Relaxed crystal structures

BiHg2Cl5 (Pmc21), relaxed in r2SCAN:
{"group": "Pmc2_1", "cell": {"a": 10.214, "b": 6.557, "c": 7.717}, "sites": [["Bi", "2a", 0, 0.7386, 0.355], ["Hg", "4c", 0.3738, 0.2928, 0.0905], ["Cl", "2a", 0, 0.3862, 0.4845], ["Cl", "4c", 0.1563, 0.098, 0.1107], ["Cl", "4c", 0.2615, 0.6186, 0.2707]]}

BiHg2F5 (Pmc21), relaxed in r2SCAN:
{"group": "Pmc2_1", "cell": {"a": 9.206, "b": 4.978, "c": 6.527}, "sites": [["Bi", "2a", 0, 0.7705, 0.355], ["Hg", "4c", 0.3621, 0.2659, 0.1495], ["F", "2a", 0, 0.3819, 0.5292], ["F", "4c", 0.1423, 0.1006, 0.1563], ["F", "4c", 0.2367, 0.6152, 0.3297]]}

BiHg2F5 (P21/m), relaxed in r2SCAN:
{"group": "P2_1/m", "cell": {"a": 5.507, "b": 6.945, "c": 7.707, "beta": 107.31}, "sites": [["Bi", "2e", 0.0933, 0.25, 0.1122], ["Hg", "4f", 0.6607, 0.9335, 0.3102], ["F", "2e", 0.5618, 0.25, 0.2915], ["F", "4f", 0.2424, 0.9477, -0.0058], ["F", "4f", 0.1059, 0.052, 0.3322]]}

BiHg2F5 (Cm), relaxed in r2SCAN:
{"group": "Cm", "cell": {"a": 13.884, "b": 3.632, "c": 8.515, "beta": 138.7}, "sites": [["Bi", "2a", 0.964, 0, 0.506], ["Hg", "2a", 0.1113, 0, 0.2038], ["Hg", "2a", 0.8342, 0, 0.8806], ["F", "2a", 0.4174, 0, 0.2913], ["F", "2a", 0.6312, 0, 0.7737], ["F", "2a", 0.7214, 0, 0.1909], ["F", "2a", 0.1595, 0, 0.5738], ["F", "2a", 0.3531, 0, 0.5382]]}

Bi(C2O4)F (C2/m), relaxed in r2SCAN:
{"group": "C2/m", "cell": {"a": 13.017, "b": 11.484, "c": 4.192, "beta": 135.61}, "sites": [["Bi", "4i", 0.3022, 0.5, 0.8786], ["F", "4i", 0.4325, 0.5, 0.5979], ["C", "8j", 0.3075, 0.2271, 1.0069], ["O", "8j", 0.3737, 0.2998, 0.9856], ["O", "8j", 0.1737, 0.3815, -0.0355]]}

NaBi2O2Cl3 (I4/mmm), relaxed in r2SCAN:
{"group": "I4/mmm", "cell": {"a": 3.894, "c": 21.612}, "sites": [["Na", "2a", 0, 0, 0], ["Bi", "4e", 0, 0, 0.3082], ["O", "4d", 0, 0.5, 0.25], ["Cl", "2b", 0, 0, 0.5], ["Cl", "4e", 0, 0, 0.1302]]}

KBi2O2F3 (P4/nmm), relaxed in r2SCAN:
{"group": "P4/nmm", "origin": 2, "cell": {"a": 3.731, "c": 17.992}, "sites": [["K", "2c", 0.25, 0.25, 0.0707], ["Bi", "2c", 0.25, 0.25, 0.7451], ["Bi", "2c", 0.25, 0.25, 0.3987], ["O", "4f", 0.75, 0.25, 0.3268], ["F", "2c", 0.25, 0.25, 0.9209], ["F", "2c", 0.25, 0.25, 0.2119], ["F", "2c", 0.25, 0.25, 0.5534]]}

KBi2O2F3 (I4/mmm), relaxed in r2SCAN:
{"group": "I4/mmm", "cell": {"a": 3.715, "c": 18.527}, "sites": [["K", "2a", 0, 0, 0], ["Bi", "4e", 0, 0, 0.3201], ["O", "4d", 0, 0.5, 0.25], ["F", "2b", 0, 0, 0.5], ["F", "4e", 0, 0, 0.1388]]}

RbBi2O2F3 (Cmcm), relaxed in r2SCAN:
{"group": "Cmcm", "cell": {"a": 5.285, "b": 19.416, "c": 5.286}, "sites": [["Rb", "4c", 0, 0.2499, 0.25], ["Bi", "4c", 0, 0.5631, 0.25], ["Bi", "4c", 0, 0.9298, 0.25], ["O", "8e", 0.2516, 0, 0], ["F", "4c", 0, 0.1086, 0.25], ["F", "4c", 0, 0.3911, 0.25], ["F", "4c", 0, 0.7958, 0.25]]}

KBi2O2Cl3 (Cmcm), relaxed in r2SCAN:
{"group": "Cmcm", "cell": {"a": 5.574, "b": 23.406, "c": 5.576}, "sites": [["K", "4c", 0, 0.2499, 0.25], ["Bi", "4c", 0, 0.551, 0.25], ["Bi", "4c", 0, 0.9451, 0.25], ["O", "8e", 0.2502, 0, 0], ["Cl", "4c", 0, 0.1097, 0.25], ["Cl", "4c", 0, 0.3902, 0.25], ["Cl", "4c", 0, 0.795, 0.25]]}
